Relaxed structures from a DFT study of Sb on Ru's site at the coherent twin boundary on (10-11) in Ru (P63/mmc)

They can include metastable forms and reference structures, such as a clean host or a free molecule. Learned potentials proposed many of the starting structures, and made any amorphous part.

A guest at one site (Ru251Sb), relaxed in r2SCAN:
252
Lattice="0 -9.7272 0 9.465 4.8636 0 0 0 37.0777" pbc="T T T"
Ru 0 -4.648 0.795
Ru 2.704 -4.648 0.795
Ru 5.409 -4.648 0.795
Ru 8.113 -4.647 0.795
Ru 1.352 0.217 0.795
Ru 4.056 0.217 0.795
Ru 6.76 0.216 0.795
Ru 0.001 -7.266 1.136
Ru 2.704 -7.266 1.136
Ru 1.352 -2.405 1.135
Ru 4.056 -2.404 1.138
Ru 6.761 -2.402 1.134
Ru 5.408 2.462 1.134
Ru 8.113 2.46 1.138
Ru 1.352 -5.773 2.844
Ru 4.057 -5.771 2.841
Ru 6.759 -5.773 2.844
Ru 0 -0.91 2.838
Ru 2.705 -0.91 2.838
Ru 5.41 -0.909 2.844
Ru 8.112 -0.907 2.841
Ru 1.352 -8.395 3.19
Ru 2.706 -3.53 3.185
Ru 5.409 -3.528 3.187
Ru 8.111 -3.532 3.187
Ru 4.058 1.332 3.187
Ru 6.76 1.336 3.187
Ru 9.463 1.334 3.185
Ru 2.708 -6.914 4.906
Ru 5.409 -6.909 4.909
Ru 9.461 -2.05 4.906
Ru 1.352 -2.044 4.911
Ru 4.059 -2.042 4.906
Ru 6.76 -2.045 4.909
Ru 8.111 2.822 4.906
Ru 1.352 -4.656 5.243
Ru 4.047 -4.662 5.234
Ru 6.763 -4.661 5.229
Ru 9.452 -4.672 5.218
Ru 2.717 0.192 5.218
Ru 5.407 0.203 5.229
Ru 8.123 0.202 5.234
Ru 1.352 -8.068 6.881
Ru 2.706 -3.161 6.938
Ru 5.409 -3.172 6.934
Ru 8.11 -3.174 6.927
Ru 4.059 1.69 6.927
Ru 6.76 1.691 6.934
Ru 9.464 1.702 6.938
Ru 5.415 -5.751 7.322
Ru 2.766 -5.722 7.264
Ru 1.352 -0.882 7.338
Ru 4.06 -0.893 7.311
Ru 6.755 -0.887 7.322
Ru 9.403 -0.858 7.264
Ru 8.109 3.97 7.311
Sb 1.352 -6.907 9.217
Ru 4.092 -6.938 9.217
Ru 9.448 -4.373 9.217
Ru 4.062 -4.32 9.217
Ru 6.759 -4.324 9.217
Ru 1.352 -4.23 9.217
Ru 2.722 -2.073 9.217
Ru 5.409 -2.075 9.217
Ru 8.077 -2.074 9.217
Ru 2.721 0.49 9.217
Ru 5.41 0.539 9.217
Ru 8.107 0.544 9.217
Ru 6.761 2.789 9.217
Ru 9.447 2.791 9.217
Ru 5.415 -5.751 11.111
Ru 1.352 -0.882 11.095
Ru 4.06 -0.893 11.122
Ru 6.755 -0.887 11.111
Ru 8.109 3.97 11.122
Ru 2.766 -5.722 11.169
Ru 9.403 -0.858 11.169
Ru 2.706 -3.161 11.495
Ru 5.409 -3.172 11.5
Ru 8.11 -3.174 11.506
Ru 4.059 1.69 11.506
Ru 6.76 1.691 11.5
Ru 9.464 1.702 11.495
Ru 1.352 -8.068 11.552
Ru 1.352 -4.656 13.19
Ru 4.047 -4.662 13.2
Ru 6.763 -4.661 13.204
Ru 9.452 -4.672 13.216
Ru 2.717 0.192 13.216
Ru 5.407 0.203 13.204
Ru 8.123 0.202 13.2
Ru 2.708 -6.914 13.527
Ru 5.409 -6.909 13.525
Ru 9.461 -2.05 13.527
Ru 1.352 -2.044 13.523
Ru 4.059 -2.042 13.527
Ru 6.76 -2.045 13.525
Ru 8.111 2.822 13.527
Ru 1.352 -8.395 15.243
Ru 2.706 -3.53 15.248
Ru 5.409 -3.528 15.247
Ru 8.111 -3.532 15.247
Ru 4.058 1.332 15.247
Ru 6.76 1.336 15.247
Ru 9.463 1.334 15.248
Ru 1.352 -5.773 15.589
Ru 4.057 -5.771 15.592
Ru 6.759 -5.773 15.59
Ru 0 -0.91 15.596
Ru 2.705 -0.91 15.596
Ru 5.41 -0.909 15.59
Ru 8.112 -0.907 15.592
Ru 0.001 -7.266 17.297
Ru 2.704 -7.266 17.297
Ru 1.352 -2.405 17.298
Ru 4.056 -2.404 17.296
Ru 6.761 -2.402 17.299
Ru 5.408 2.462 17.299
Ru 8.113 2.46 17.296
Ru 0 -4.648 17.638
Ru 2.704 -4.648 17.638
Ru 5.409 -4.648 17.639
Ru 8.113 -4.647 17.638
Ru 1.352 0.217 17.638
Ru 4.056 0.217 17.638
Ru 6.76 0.216 17.639
Ru 4.057 -6.138 19.349
Ru 8.112 -1.274 19.349
Ru 1.352 -6.138 19.35
Ru 6.761 -6.137 19.351
Ru 0.001 -1.275 19.351
Ru 2.704 -1.275 19.351
Ru 5.408 -1.274 19.351
Ru -0.001 -8.383 19.691
Ru 1.352 -3.519 19.691
Ru 4.057 -3.519 19.691
Ru 6.76 -3.518 19.692
Ru 2.705 1.344 19.691
Ru 5.409 1.346 19.692
Ru 8.113 1.345 19.691
Ru 0.001 -5.012 21.397
Ru 2.704 -5.012 21.397
Ru 5.408 -5.013 21.397
Ru 8.113 -5.014 21.396
Ru 4.057 -0.15 21.396
Ru 1.352 -0.15 21.397
Ru 6.761 -0.15 21.397
Ru 1.352 -7.255 21.743
Ru 4.056 -7.255 21.742
Ru 0 -2.392 21.744
Ru 2.704 -2.392 21.744
Ru 5.409 -2.392 21.743
Ru 8.114 -2.392 21.742
Ru 6.761 2.471 21.743
Ru 0 -8.741 23.463
Ru 1.352 -3.878 23.462
Ru 4.057 -3.878 23.462
Ru 6.761 -3.878 23.463
Ru 2.704 0.986 23.463
Ru 5.408 0.986 23.463
Ru 8.113 0.986 23.462
Ru 0 -6.124 23.783
Ru 2.705 -6.124 23.783
Ru 5.409 -6.124 23.783
Ru 1.352 -1.26 23.783
Ru 4.056 -1.26 23.783
Ru 6.761 -1.261 23.783
Ru 8.113 3.604 23.783
Ru 1.352 -7.614 25.48
Ru 4.056 -7.614 25.48
Ru 5.408 -2.75 25.48
Ru 8.113 -2.75 25.48
Ru 0 -2.75 25.481
Ru 2.704 -2.75 25.481
Ru 6.761 2.113 25.48
Ru 1.352 -5.036 25.87
Ru 4.056 -5.036 25.871
Ru 6.761 -5.036 25.87
Ru 0 -0.172 25.871
Ru 2.704 -0.172 25.871
Ru 5.409 -0.172 25.87
Ru 8.113 -0.172 25.871
Ru 1.352 -8.705 27.756
Ru 0 -6.466 27.756
Ru 2.704 -6.466 27.756
Ru 5.409 -6.465 27.756
Ru 0 -3.842 27.756
Ru 2.704 -3.842 27.756
Ru 5.409 -3.842 27.756
Ru 8.113 -3.841 27.756
Ru 1.352 -1.602 27.756
Ru 4.056 -1.602 27.756
Ru 6.761 -1.602 27.756
Ru 4.057 1.022 27.756
Ru 6.761 1.022 27.756
Ru 8.113 3.262 27.756
Ru 1.352 -5.036 29.641
Ru 4.056 -5.036 29.64
Ru 6.761 -5.036 29.641
Ru 0 -0.172 29.64
Ru 2.704 -0.172 29.64
Ru 5.409 -0.172 29.641
Ru 8.113 -0.172 29.64
Ru 1.352 -7.614 30.031
Ru 4.056 -7.614 30.031
Ru 5.408 -2.75 30.031
Ru 8.113 -2.75 30.031
Ru 0 -2.75 30.03
Ru 2.704 -2.75 30.03
Ru 6.761 2.113 30.031
Ru 0 -6.124 31.728
Ru 2.705 -6.124 31.728
Ru 5.409 -6.124 31.728
Ru 1.352 -1.26 31.728
Ru 4.056 -1.26 31.728
Ru 6.761 -1.261 31.728
Ru 8.113 3.604 31.728
Ru 0 -8.741 32.048
Ru 1.352 -3.878 32.049
Ru 4.057 -3.878 32.049
Ru 6.761 -3.878 32.049
Ru 2.704 0.986 32.048
Ru 5.408 0.986 32.049
Ru 8.113 0.986 32.049
Ru 1.352 -7.255 33.768
Ru 4.056 -7.255 33.769
Ru 0 -2.392 33.767
Ru 2.704 -2.392 33.767
Ru 5.409 -2.392 33.768
Ru 8.114 -2.392 33.769
Ru 6.761 2.471 33.768
Ru 0.001 -5.012 34.114
Ru 2.704 -5.012 34.114
Ru 5.408 -5.013 34.114
Ru 8.113 -5.014 34.115
Ru 4.057 -0.15 34.115
Ru 1.352 -0.15 34.114
Ru 6.761 -0.15 34.114
Ru -0.001 -8.383 35.82
Ru 1.352 -3.519 35.82
Ru 4.057 -3.519 35.82
Ru 6.76 -3.518 35.819
Ru 2.705 1.344 35.82
Ru 5.409 1.346 35.819
Ru 8.113 1.345 35.82
Ru 1.352 -6.138 36.161
Ru 4.057 -6.138 36.162
Ru 6.761 -6.137 36.16
Ru 0.001 -1.275 36.16
Ru 2.704 -1.275 36.16
Ru 5.408 -1.274 36.16
Ru 8.112 -1.274 36.162

A guest at one site (Ru251Sb), relaxed in r2SCAN:
252
Lattice="0 -9.7272 0 9.465 4.8636 0 0 0 37.0777" pbc="T T T"
Ru 0 -4.648 0.792
Ru 2.704 -4.648 0.794
Ru 5.409 -4.648 0.792
Ru 8.113 -4.647 0.79
Ru 1.352 0.217 0.792
Ru 4.056 0.217 0.792
Ru 6.76 0.217 0.79
Ru 0 -7.266 1.133
Ru 2.704 -7.264 1.135
Ru 1.353 -2.404 1.133
Ru 4.056 -2.404 1.133
Ru 6.762 -2.403 1.132
Ru 5.409 2.461 1.133
Ru 8.112 2.46 1.132
Ru 1.349 -5.774 2.834
Ru 4.059 -5.774 2.834
Ru 6.761 -5.773 2.84
Ru 2.704 -0.903 2.842
Ru 5.411 -0.91 2.837
Ru 8.112 -0.91 2.84
Ru 9.463 3.953 2.837
Ru 1.35 -8.396 3.181
Ru -0.001 -3.533 3.182
Ru 2.704 -3.525 3.19
Ru 5.409 -3.533 3.182
Ru 8.111 -3.528 3.185
Ru 4.059 1.331 3.181
Ru 6.763 1.335 3.185
Ru 2.704 -6.897 4.904
Ru 5.41 -6.911 4.915
Ru 1.346 -2.048 4.894
Ru 4.063 -2.048 4.894
Ru 6.758 -2.046 4.904
Ru 9.463 -2.047 4.915
Ru 8.115 2.818 4.904
Ru 1.349 -4.658 5.223
Ru 4.06 -4.658 5.223
Ru 6.765 -4.661 5.229
Ru 9.461 -4.663 5.217
Ru 2.704 0.2 5.221
Ru 5.413 0.2 5.217
Ru 8.108 0.203 5.229
Ru 1.338 -8.009 6.881
Ru 2.704 -3.164 6.918
Ru 5.413 -3.183 6.934
Ru 8.119 -3.171 6.94
Ru 4.071 1.718 6.881
Ru 6.754 1.693 6.94
Ru 9.461 1.68 6.934
Ru 0 -5.742 7.324
Ru 2.704 -5.748 7.319
Ru 5.409 -5.742 7.324
Ru 1.332 -0.927 7.266
Ru 4.077 -0.927 7.266
Ru 6.761 -0.889 7.322
Ru 8.112 3.975 7.322
Ru 1.348 -6.905 9.217
Ru 4.061 -6.905 9.217
Ru 1.332 -4.315 9.217
Ru 4.077 -4.315 9.217
Ru 6.761 -4.304 9.217
Ru 9.399 -4.319 9.217
Ru 0.007 -2.068 9.217
Ru 2.704 -2.139 9.217
Ru 5.401 -2.068 9.217
Ru 8.109 -2.062 9.217
Sb 2.704 0.535 9.217
Ru 5.475 0.545 9.217
Ru 8.113 0.559 9.217
Ru 6.765 2.801 9.217
Ru 0 -5.742 11.109
Ru 2.704 -5.748 11.114
Ru 5.409 -5.742 11.109
Ru 6.761 -0.889 11.111
Ru 8.112 3.975 11.111
Ru 1.332 -0.927 11.167
Ru 4.077 -0.927 11.167
Ru 2.704 -3.164 11.516
Ru 5.413 -3.183 11.5
Ru 8.119 -3.171 11.494
Ru 6.754 1.693 11.494
Ru 9.461 1.68 11.5
Ru 1.338 -8.009 11.553
Ru 4.071 1.718 11.553
Ru 1.349 -4.658 13.211
Ru 4.06 -4.658 13.211
Ru 6.765 -4.661 13.205
Ru 9.461 -4.663 13.216
Ru 2.704 0.2 13.213
Ru 5.413 0.2 13.216
Ru 8.108 0.203 13.205
Ru 2.704 -6.897 13.53
Ru 5.41 -6.911 13.519
Ru 1.346 -2.048 13.539
Ru 4.063 -2.048 13.539
Ru 6.758 -2.046 13.53
Ru 9.463 -2.047 13.519
Ru 8.115 2.818 13.53
Ru 2.704 -3.525 15.244
Ru 8.111 -3.528 15.248
Ru 6.763 1.335 15.248
Ru 1.35 -8.396 15.252
Ru -0.001 -3.533 15.252
Ru 5.409 -3.533 15.252
Ru 4.059 1.331 15.252
Ru 1.349 -5.774 15.599
Ru 4.059 -5.774 15.599
Ru 6.761 -5.773 15.594
Ru 2.704 -0.903 15.592
Ru 5.411 -0.91 15.597
Ru 8.112 -0.91 15.594
Ru 9.463 3.953 15.597
Ru 0 -7.266 17.301
Ru 2.704 -7.264 17.299
Ru 1.353 -2.404 17.301
Ru 4.056 -2.404 17.301
Ru 6.762 -2.403 17.301
Ru 5.409 2.461 17.301
Ru 8.112 2.46 17.301
Ru 0 -4.648 17.641
Ru 2.704 -4.648 17.64
Ru 5.409 -4.648 17.641
Ru 8.113 -4.647 17.643
Ru 1.352 0.217 17.642
Ru 4.056 0.217 17.642
Ru 6.76 0.217 17.643
Ru 1.351 -6.138 19.353
Ru 4.057 -6.138 19.353
Ru 6.761 -6.137 19.354
Ru 0.001 -1.275 19.353
Ru 2.704 -1.273 19.352
Ru 5.408 -1.275 19.353
Ru 8.112 -1.273 19.354
Ru -0.001 -8.382 19.692
Ru 1.352 -3.519 19.694
Ru 4.056 -3.519 19.694
Ru 6.761 -3.519 19.695
Ru 2.704 1.345 19.693
Ru 5.409 1.345 19.692
Ru 8.113 1.345 19.695
Ru 0 -5.014 21.399
Ru 2.704 -5.012 21.398
Ru 5.408 -5.014 21.399
Ru 8.113 -5.013 21.399
Ru 1.351 -0.15 21.399
Ru 4.057 -0.15 21.399
Ru 6.76 -0.15 21.399
Ru 1.353 -7.255 21.746
Ru 4.055 -7.255 21.746
Ru 0 -2.392 21.745
Ru 2.704 -2.392 21.744
Ru 5.409 -2.392 21.745
Ru 8.113 -2.392 21.745
Ru 6.76 2.472 21.745
Ru 0 -8.741 23.464
Ru 1.352 -3.878 23.464
Ru 4.056 -3.878 23.464
Ru 6.761 -3.878 23.464
Ru 2.704 0.986 23.464
Ru 5.408 0.986 23.464
Ru 8.113 0.986 23.464
Ru 0 -6.124 23.784
Ru 2.704 -6.124 23.784
Ru 5.409 -6.124 23.784
Ru 1.353 -1.26 23.784
Ru 4.056 -1.26 23.784
Ru 6.761 -1.26 23.784
Ru 8.113 3.603 23.784
Ru 1.352 -7.614 25.482
Ru 4.057 -7.614 25.482
Ru 0 -2.75 25.481
Ru 5.408 -2.75 25.481
Ru 8.113 -2.75 25.481
Ru 2.704 -2.75 25.482
Ru 6.761 2.114 25.481
Ru 1.352 -5.036 25.871
Ru 4.056 -5.036 25.871
Ru 6.761 -5.036 25.871
Ru 0 -0.173 25.871
Ru 2.704 -0.173 25.871
Ru 5.409 -0.173 25.871
Ru 8.113 -0.172 25.871
Ru 1.352 -8.705 27.756
Ru 0 -6.465 27.756
Ru 2.704 -6.466 27.756
Ru 5.408 -6.465 27.756
Ru 0 -3.842 27.756
Ru 2.704 -3.842 27.756
Ru 5.409 -3.842 27.756
Ru 8.113 -3.842 27.756
Ru 1.352 -1.602 27.756
Ru 4.056 -1.602 27.756
Ru 6.761 -1.602 27.756
Ru 4.057 1.022 27.756
Ru 6.76 1.022 27.756
Ru 8.112 3.261 27.756
Ru 1.352 -5.036 29.64
Ru 4.056 -5.036 29.64
Ru 6.761 -5.036 29.64
Ru 0 -0.173 29.64
Ru 2.704 -0.173 29.64
Ru 5.409 -0.173 29.64
Ru 8.113 -0.172 29.64
Ru 1.352 -7.614 30.03
Ru 4.057 -7.614 30.03
Ru 0 -2.75 30.03
Ru 5.408 -2.75 30.03
Ru 8.113 -2.75 30.03
Ru 2.704 -2.75 30.03
Ru 6.761 2.114 30.03
Ru 0 -6.124 31.727
Ru 2.704 -6.124 31.727
Ru 5.409 -6.124 31.727
Ru 1.353 -1.26 31.727
Ru 4.056 -1.26 31.727
Ru 6.761 -1.26 31.727
Ru 8.113 3.603 31.727
Ru 0 -8.741 32.048
Ru 1.352 -3.878 32.048
Ru 4.056 -3.878 32.048
Ru 6.761 -3.878 32.047
Ru 2.704 0.986 32.047
Ru 5.408 0.986 32.048
Ru 8.113 0.986 32.047
Ru 1.353 -7.255 33.766
Ru 4.055 -7.255 33.766
Ru 0 -2.392 33.767
Ru 2.704 -2.392 33.767
Ru 5.409 -2.392 33.767
Ru 8.113 -2.392 33.766
Ru 6.76 2.472 33.766
Ru 0 -5.014 34.112
Ru 2.704 -5.012 34.113
Ru 5.408 -5.014 34.112
Ru 8.113 -5.013 34.112
Ru 1.351 -0.15 34.113
Ru 4.057 -0.15 34.113
Ru 6.76 -0.15 34.112
Ru -0.001 -8.382 35.819
Ru 1.352 -3.519 35.817
Ru 4.056 -3.519 35.817
Ru 6.761 -3.519 35.816
Ru 2.704 1.345 35.818
Ru 5.409 1.345 35.819
Ru 8.113 1.345 35.816
Ru 1.351 -6.138 36.158
Ru 4.057 -6.138 36.158
Ru 6.761 -6.137 36.158
Ru 0.001 -1.275 36.158
Ru 2.704 -1.273 36.159
Ru 5.408 -1.275 36.158
Ru 8.112 -1.273 36.158

A guest at one site (Ru251Sb), relaxed in r2SCAN:
252
Lattice="0 -9.7272 0 9.465 4.8636 0 0 0 37.0777" pbc="T T T"
Ru 2.704 -4.65 0.795
Ru 5.41 -4.648 0.793
Ru 8.111 -4.65 0.794
Ru 1.352 0.212 0.791
Ru 4.056 0.212 0.791
Ru 6.762 0.214 0.794
Ru 9.464 0.216 0.793
Ru 2.704 -7.266 1.136
Ru 1.351 -2.407 1.131
Ru 4.058 -2.407 1.131
Ru 6.76 -2.403 1.134
Ru 9.462 -2.405 1.133
Ru 5.411 2.459 1.133
Ru 8.114 2.461 1.134
Ru 1.348 -5.782 2.834
Ru 4.06 -5.782 2.834
Ru 6.762 -5.773 2.84
Ru 2.704 -0.908 2.841
Ru 5.41 -0.905 2.841
Ru 8.111 -0.909 2.84
Ru 9.464 3.958 2.841
Ru 1.344 -8.404 3.181
Ru 0.007 -3.534 3.189
Ru 2.704 -3.525 3.197
Ru 5.401 -3.534 3.189
Ru 8.117 -3.529 3.187
Ru 4.065 1.324 3.181
Ru 6.756 1.335 3.187
Ru 2.704 -6.942 4.876
Ru 5.412 -6.916 4.915
Ru 9.461 -2.052 4.915
Ru 1.348 -2.035 4.913
Ru 4.061 -2.035 4.913
Ru 6.763 -2.046 4.911
Ru 8.111 2.817 4.911
Ru 6.757 -4.664 5.23
Ru 9.455 -4.667 5.222
Ru 1.309 -4.641 5.192
Ru 4.099 -4.641 5.192
Ru 2.704 0.211 5.241
Ru 5.418 0.197 5.222
Ru 8.116 0.199 5.23
Ru 1.324 -8.08 6.927
Ru 5.416 -3.16 6.937
Ru 8.102 -3.17 6.936
Ru 2.704 -3.073 6.934
Ru 4.084 1.647 6.927
Ru 6.771 1.693 6.936
Ru 9.458 1.704 6.937
Sb 2.704 -5.673 7.311
Ru 5.47 -5.737 7.319
Ru 1.339 -0.879 7.335
Ru 4.07 -0.879 7.335
Ru 6.767 -0.88 7.334
Ru 9.403 -0.874 7.319
Ru 8.107 3.983 7.334
Ru 0.003 -9.184 9.223
Ru 1.354 -6.954 9.24
Ru 4.055 -6.954 9.24
Ru 6.761 -4.314 9.232
Ru 2.704 -2.06 9.23
Ru 5.422 -2.06 9.221
Ru 8.115 -2.08 9.223
Ru 2.704 0.549 9.248
Ru 5.405 0.543 9.223
Ru 8.113 0.549 9.232
Ru 6.758 2.784 9.223
Ru 9.452 2.804 9.221
Ru 1.327 -4.272 9.323
Ru 4.081 -4.272 9.323
Ru -0.001 -5.758 11.119
Ru 5.409 -5.758 11.119
Ru 2.704 -5.742 11.113
Ru 1.349 -0.886 11.115
Ru 4.06 -0.886 11.115
Ru 6.759 -0.891 11.118
Ru 8.114 3.973 11.118
Ru 1.348 -8.043 11.51
Ru 0 -3.181 11.491
Ru 2.704 -3.167 11.499
Ru 5.408 -3.181 11.491
Ru 8.114 -3.173 11.506
Ru 4.061 1.685 11.51
Ru 6.759 1.691 11.506
Ru 1.351 -4.662 13.208
Ru 4.057 -4.662 13.208
Ru 6.758 -4.661 13.203
Ru 9.461 -4.663 13.207
Ru 2.704 0.211 13.198
Ru 5.413 0.2 13.207
Ru 8.115 0.203 13.203
Ru 2.704 -6.906 13.521
Ru 5.41 -6.91 13.526
Ru 1.349 -2.042 13.528
Ru 4.06 -2.042 13.528
Ru 6.762 -2.044 13.526
Ru 9.464 -2.046 13.526
Ru 8.111 2.82 13.526
Ru 1.352 -8.393 15.244
Ru 0 -3.53 15.244
Ru 2.704 -3.529 15.242
Ru 5.408 -3.53 15.244
Ru 8.112 -3.531 15.244
Ru 4.056 1.334 15.244
Ru 6.761 1.332 15.244
Ru 1.353 -5.772 15.591
Ru 4.056 -5.772 15.591
Ru 6.76 -5.772 15.591
Ru 0.001 -0.909 15.589
Ru 2.704 -0.909 15.585
Ru 5.408 -0.909 15.589
Ru 8.113 -0.909 15.591
Ru 0.001 -7.268 17.296
Ru 2.704 -7.266 17.295
Ru 1.352 -2.404 17.295
Ru 4.057 -2.404 17.295
Ru 6.761 -2.403 17.296
Ru 5.408 2.459 17.296
Ru 8.113 2.46 17.296
Ru -0.001 -4.648 17.636
Ru 2.704 -4.648 17.636
Ru 5.409 -4.648 17.636
Ru 8.113 -4.648 17.638
Ru 1.353 0.215 17.637
Ru 4.056 0.215 17.637
Ru 6.761 0.215 17.638
Ru 1.352 -6.138 19.348
Ru 4.057 -6.138 19.348
Ru 6.761 -6.138 19.349
Ru 0 -1.275 19.349
Ru 2.704 -1.274 19.349
Ru 5.408 -1.275 19.349
Ru 8.113 -1.275 19.349
Ru 0 -8.383 19.689
Ru 1.353 -3.519 19.689
Ru 4.056 -3.519 19.689
Ru 6.761 -3.519 19.69
Ru 2.704 1.344 19.689
Ru 5.408 1.344 19.689
Ru 8.113 1.344 19.69
Ru 0 -5.014 21.394
Ru 2.704 -5.014 21.395
Ru 5.408 -5.014 21.394
Ru 8.113 -5.014 21.395
Ru 1.352 -0.151 21.394
Ru 4.057 -0.151 21.394
Ru 6.761 -0.15 21.395
Ru 1.352 -7.256 21.741
Ru 4.056 -7.256 21.741
Ru -0.001 -2.393 21.741
Ru 2.704 -2.393 21.74
Ru 5.409 -2.393 21.741
Ru 8.113 -2.393 21.742
Ru 6.76 2.471 21.742
Ru 0 -8.742 23.46
Ru 1.352 -3.878 23.46
Ru 4.056 -3.878 23.46
Ru 6.761 -3.879 23.461
Ru 2.704 0.985 23.461
Ru 5.408 0.985 23.46
Ru 8.113 0.985 23.461
Ru 0 -6.125 23.78
Ru 2.704 -6.125 23.781
Ru 5.409 -6.125 23.78
Ru 1.352 -1.261 23.781
Ru 4.056 -1.261 23.781
Ru 6.76 -1.261 23.781
Ru 8.113 3.602 23.781
Ru 1.352 -7.615 25.478
Ru 4.056 -7.615 25.478
Ru 0 -2.752 25.478
Ru 2.704 -2.752 25.479
Ru 5.408 -2.752 25.478
Ru 8.113 -2.751 25.478
Ru 6.761 2.112 25.478
Ru 1.352 -5.037 25.868
Ru 4.056 -5.037 25.868
Ru 6.76 -5.037 25.869
Ru 0 -0.174 25.868
Ru 2.704 -0.174 25.869
Ru 5.409 -0.174 25.868
Ru 8.113 -0.174 25.869
Ru 1.352 -8.707 27.753
Ru 0 -6.467 27.753
Ru 2.704 -6.467 27.754
Ru 5.408 -6.467 27.753
Ru 0 -3.843 27.753
Ru 2.704 -3.843 27.754
Ru 5.408 -3.843 27.753
Ru 8.113 -3.843 27.753
Ru 1.352 -1.603 27.753
Ru 4.057 -1.603 27.753
Ru 6.761 -1.603 27.753
Ru 4.057 1.02 27.753
Ru 6.761 1.021 27.753
Ru 8.113 3.261 27.753
Ru 1.352 -5.037 29.638
Ru 4.056 -5.037 29.638
Ru 6.761 -5.037 29.638
Ru 0 -0.174 29.638
Ru 2.704 -0.174 29.638
Ru 5.409 -0.174 29.638
Ru 8.113 -0.174 29.638
Ru 1.352 -7.615 30.028
Ru 4.056 -7.615 30.028
Ru 0 -2.752 30.029
Ru 2.704 -2.753 30.029
Ru 5.409 -2.752 30.029
Ru 8.113 -2.752 30.028
Ru 6.761 2.112 30.028
Ru 0 -6.125 31.727
Ru 2.704 -6.126 31.726
Ru 5.408 -6.125 31.727
Ru 1.352 -1.261 31.726
Ru 4.057 -1.261 31.726
Ru 6.761 -1.262 31.726
Ru 8.113 3.602 31.726
Ru 0 -8.743 32.047
Ru 1.353 -3.879 32.046
Ru 4.056 -3.879 32.046
Ru 6.761 -3.879 32.046
Ru 2.704 0.984 32.046
Ru 5.409 0.984 32.047
Ru 8.113 0.985 32.046
Ru 1.352 -7.258 33.766
Ru 4.057 -7.258 33.766
Ru 0 -2.393 33.766
Ru 2.704 -2.393 33.766
Ru 5.409 -2.393 33.766
Ru 8.113 -2.393 33.765
Ru 6.761 2.471 33.765
Ru 2.704 -5.014 34.112
Ru 5.41 -5.015 34.113
Ru 8.113 -5.015 34.111
Ru 1.352 -0.152 34.112
Ru 4.057 -0.152 34.112
Ru 6.761 -0.151 34.111
Ru 9.464 -0.151 34.113
Ru 0 -8.383 35.819
Ru 1.352 -3.521 35.818
Ru 4.057 -3.521 35.818
Ru 6.762 -3.52 35.818
Ru 2.704 1.343 35.818
Ru 5.409 1.344 35.819
Ru 8.112 1.343 35.818
Ru 1.352 -6.14 36.16
Ru 4.056 -6.14 36.16
Ru 6.76 -6.138 36.157
Ru 0.001 -1.277 36.16
Ru 2.704 -1.278 36.157
Ru 5.408 -1.277 36.16
Ru 8.114 -1.275 36.157
